Relaxed structures from a DFT study of PH3 adsorbed on Cu(111)

They can include metastable forms and reference structures, such as a clean host or a free molecule. Learned potentials proposed many of the starting structures, and made any amorphous part.

A slab (Cu64H3P), relaxed in rev-vdW-DF2 with the first 32 atoms held:
68
Lattice="10.2041 0 0 -5.102 8.837 0 0 0 22.5" pbc="T T F"
Cu 1.276 0.736 6
Cu 3.826 0.736 6
Cu 6.378 0.736 6
Cu 8.929 0.736 6
Cu 0 2.946 6
Cu 2.551 2.946 6
Cu 5.102 2.946 6
Cu 7.653 2.946 6
Cu -1.276 5.155 6
Cu 1.275 5.155 6
Cu 3.826 5.155 6
Cu 6.378 5.155 6
Cu -2.551 7.364 6
Cu 0 7.364 6
Cu 2.551 7.364 6
Cu 5.102 7.364 6
Cu 0 0 8.083
Cu 2.551 0 8.083
Cu 5.102 0 8.083
Cu 7.653 0 8.083
Cu -1.276 2.209 8.083
Cu 1.275 2.209 8.083
Cu 3.826 2.209 8.083
Cu 6.378 2.209 8.083
Cu -2.551 4.418 8.083
Cu 0 4.418 8.083
Cu 2.551 4.418 8.083
Cu 5.102 4.418 8.083
Cu -3.827 6.628 8.083
Cu -1.276 6.628 8.083
Cu 1.276 6.628 8.083
Cu 3.826 6.628 8.083
Cu 2.518 1.495 10.142
Cu 5.067 1.495 10.142
Cu -1.309 3.699 10.147
Cu 1.244 3.703 10.143
Cu 3.791 3.702 10.148
Cu 6.341 3.701 10.142
Cu -2.586 5.91 10.149
Cu 2.517 5.908 10.143
Cu 5.066 5.909 10.142
Cu -3.862 8.121 10.146
Cu -1.309 8.121 10.149
Cu 1.244 8.121 10.147
Cu -0.049 1.486 10.168
Cu 7.633 1.484 10.169
Cu -0.034 5.911 10.151
Cu 3.79 8.136 10.168
Cu 1.257 0.761 12.192
Cu 3.784 0.762 12.213
Cu 6.312 0.758 12.193
Cu -0.031 2.991 12.192
Cu 2.511 2.971 12.211
Cu 5.058 2.971 12.208
Cu 7.601 2.992 12.193
Cu -1.318 5.184 12.214
Cu 1.233 5.179 12.216
Cu 3.784 5.177 12.211
Cu 6.335 5.179 12.213
Cu -2.589 7.386 12.211
Cu -0.046 7.386 12.213
Cu 2.496 7.369 12.192
Cu 5.072 7.368 12.192
Cu 8.888 0.76 12.316
P 8.897 0.755 14.568
H 7.828 0.139 15.277
H 9.967 0.131 15.269
H 8.906 1.989 15.277

A slab (Cu64H3P), relaxed in rev-vdW-DF2 with the first 32 atoms held:
68
Lattice="10.2041 0 0 -5.102 8.837 0 0 0 22.5" pbc="T T F"
Cu 1.276 0.736 6
Cu 3.826 0.736 6
Cu 6.378 0.736 6
Cu 8.929 0.736 6
Cu 0 2.946 6
Cu 2.551 2.946 6
Cu 5.102 2.946 6
Cu 7.653 2.946 6
Cu -1.276 5.155 6
Cu 1.275 5.155 6
Cu 3.826 5.155 6
Cu 6.378 5.155 6
Cu -2.551 7.364 6
Cu 0 7.364 6
Cu 2.551 7.364 6
Cu 5.102 7.364 6
Cu 0 0 8.083
Cu 2.551 0 8.083
Cu 5.102 0 8.083
Cu 7.653 0 8.083
Cu -1.276 2.209 8.083
Cu 1.275 2.209 8.083
Cu 3.826 2.209 8.083
Cu 6.378 2.209 8.083
Cu -2.551 4.418 8.083
Cu 0 4.418 8.083
Cu 2.551 4.418 8.083
Cu 5.102 4.418 8.083
Cu -3.827 6.628 8.083
Cu -1.276 6.628 8.083
Cu 1.276 6.628 8.083
Cu 3.826 6.628 8.083
Cu -0.032 1.494 10.143
Cu 2.516 1.493 10.148
Cu 5.065 1.492 10.142
Cu 7.619 1.49 10.148
Cu 1.242 3.698 10.143
Cu 3.791 3.7 10.143
Cu 6.343 3.701 10.149
Cu -2.585 5.912 10.149
Cu -0.032 5.912 10.147
Cu 5.066 5.912 10.146
Cu -3.86 8.122 10.142
Cu -1.311 8.123 10.142
Cu -1.31 3.702 10.151
Cu 2.515 5.926 10.168
Cu 1.255 8.112 10.169
Cu 3.777 8.114 10.169
Cu 1.235 0.762 12.211
Cu 3.782 0.762 12.208
Cu 6.325 0.782 12.193
Cu 8.896 0.781 12.192
Cu -0.042 2.97 12.216
Cu 2.508 2.967 12.211
Cu 5.059 2.969 12.213
Cu 7.61 2.974 12.214
Cu -1.322 5.177 12.214
Cu 1.22 5.159 12.191
Cu 3.796 5.158 12.192
Cu 6.339 5.177 12.211
Cu -2.594 7.389 12.213
Cu -0.066 7.386 12.193
Cu 5.083 7.388 12.192
Cu 2.509 7.387 12.316
P 2.511 7.367 14.569
H 1.45 6.73 15.271
H 3.589 6.756 15.269
H 2.497 8.596 15.285

A slab (Cu64H3P), relaxed in rev-vdW-DF2 with the first 32 atoms held:
68
Lattice="10.2041 0 0 -5.102 8.837 0 0 0 22.5" pbc="T T F"
Cu 1.276 0.736 6
Cu 3.826 0.736 6
Cu 6.378 0.736 6
Cu 8.929 0.736 6
Cu 0 2.946 6
Cu 2.551 2.946 6
Cu 5.102 2.946 6
Cu 7.653 2.946 6
Cu -1.276 5.155 6
Cu 1.275 5.155 6
Cu 3.826 5.155 6
Cu 6.378 5.155 6
Cu -2.551 7.364 6
Cu 0 7.364 6
Cu 2.551 7.364 6
Cu 5.102 7.364 6
Cu 0 0 8.083
Cu 2.551 0 8.083
Cu 5.102 0 8.083
Cu 7.653 0 8.083
Cu -1.276 2.209 8.083
Cu 1.275 2.209 8.083
Cu 3.826 2.209 8.083
Cu 6.378 2.209 8.083
Cu -2.551 4.418 8.083
Cu 0 4.418 8.083
Cu 2.551 4.418 8.083
Cu 5.102 4.418 8.083
Cu -3.827 6.628 8.083
Cu -1.276 6.628 8.083
Cu 1.276 6.628 8.083
Cu 3.826 6.628 8.083
Cu -0.036 1.491 10.143
Cu 2.516 1.492 10.149
Cu 7.619 1.49 10.143
Cu 1.24 3.703 10.146
Cu 3.792 3.703 10.149
Cu 6.345 3.703 10.147
Cu 2.517 5.913 10.143
Cu 5.067 5.914 10.142
Cu -3.864 8.12 10.142
Cu -1.31 8.118 10.147
Cu 1.244 8.122 10.143
Cu 3.791 8.121 10.148
Cu 5.068 1.493 10.151
Cu -1.312 3.718 10.169
Cu -2.571 5.903 10.169
Cu -0.049 5.905 10.169
Cu 1.232 0.761 12.213
Cu 3.784 0.766 12.214
Cu 6.335 0.761 12.216
Cu 8.886 0.759 12.211
Cu -0.031 2.95 12.193
Cu 2.513 2.968 12.211
Cu 5.055 2.968 12.214
Cu 7.598 2.951 12.192
Cu 1.256 5.18 12.193
Cu 3.784 5.181 12.213
Cu 6.311 5.177 12.193
Cu -2.603 7.411 12.193
Cu -0.032 7.41 12.192
Cu 2.511 7.39 12.211
Cu 5.057 7.39 12.208
Cu -1.317 5.179 12.317
P -1.319 5.185 14.569
H -0.265 4.542 15.277
H -2.404 4.596 15.276
H -1.286 6.422 15.273

A slab (Cu64H3P), relaxed in rev-vdW-DF2 with the first 32 atoms held:
68
Lattice="10.2041 0 0 -5.102 8.837 0 0 0 22.5" pbc="T T F"
Cu 1.276 0.736 6
Cu 3.826 0.736 6
Cu 6.378 0.736 6
Cu 8.929 0.736 6
Cu 0 2.946 6
Cu 2.551 2.946 6
Cu 5.102 2.946 6
Cu 7.653 2.946 6
Cu -1.276 5.155 6
Cu 1.275 5.155 6
Cu 3.826 5.155 6
Cu 6.378 5.155 6
Cu -2.551 7.364 6
Cu 0 7.364 6
Cu 2.551 7.364 6
Cu 5.102 7.364 6
Cu 0 0 8.083
Cu 2.551 0 8.083
Cu 5.102 0 8.083
Cu 7.653 0 8.083
Cu -1.276 2.209 8.083
Cu 1.275 2.209 8.083
Cu 3.826 2.209 8.083
Cu 6.378 2.209 8.083
Cu -2.551 4.418 8.083
Cu 0 4.418 8.083
Cu 2.551 4.418 8.083
Cu 5.102 4.418 8.083
Cu -3.827 6.628 8.083
Cu -1.276 6.628 8.083
Cu 1.276 6.628 8.083
Cu 3.826 6.628 8.083
Cu 5.069 1.495 10.143
Cu 7.618 1.495 10.143
Cu -1.312 3.701 10.143
Cu 1.242 3.7 10.146
Cu 3.795 3.703 10.144
Cu 6.342 3.703 10.146
Cu -2.587 5.909 10.143
Cu -0.034 5.911 10.149
Cu 5.068 5.908 10.144
Cu -1.311 8.121 10.145
Cu 1.242 8.121 10.149
Cu 3.794 8.121 10.146
Cu -0.02 1.485 10.169
Cu 2.502 1.486 10.169
Cu 2.517 5.911 10.152
Cu -3.863 8.137 10.169
Cu 3.808 0.757 12.192
Cu 6.335 0.762 12.213
Cu 8.862 0.755 12.192
Cu -0.049 2.994 12.193
Cu 2.516 2.993 12.192
Cu 5.062 2.971 12.209
Cu 7.609 2.971 12.206
Cu -1.319 5.179 12.213
Cu 1.233 5.184 12.216
Cu 3.785 5.179 12.217
Cu 6.335 5.177 12.209
Cu -2.578 7.37 12.191
Cu -0.038 7.386 12.213
Cu 2.504 7.387 12.216
Cu 5.044 7.371 12.192
Cu 1.234 0.76 12.319
P 1.222 0.771 14.572
H 0.138 1.37 15.271
H 2.276 1.413 15.28
H -3.86 8.375 15.282
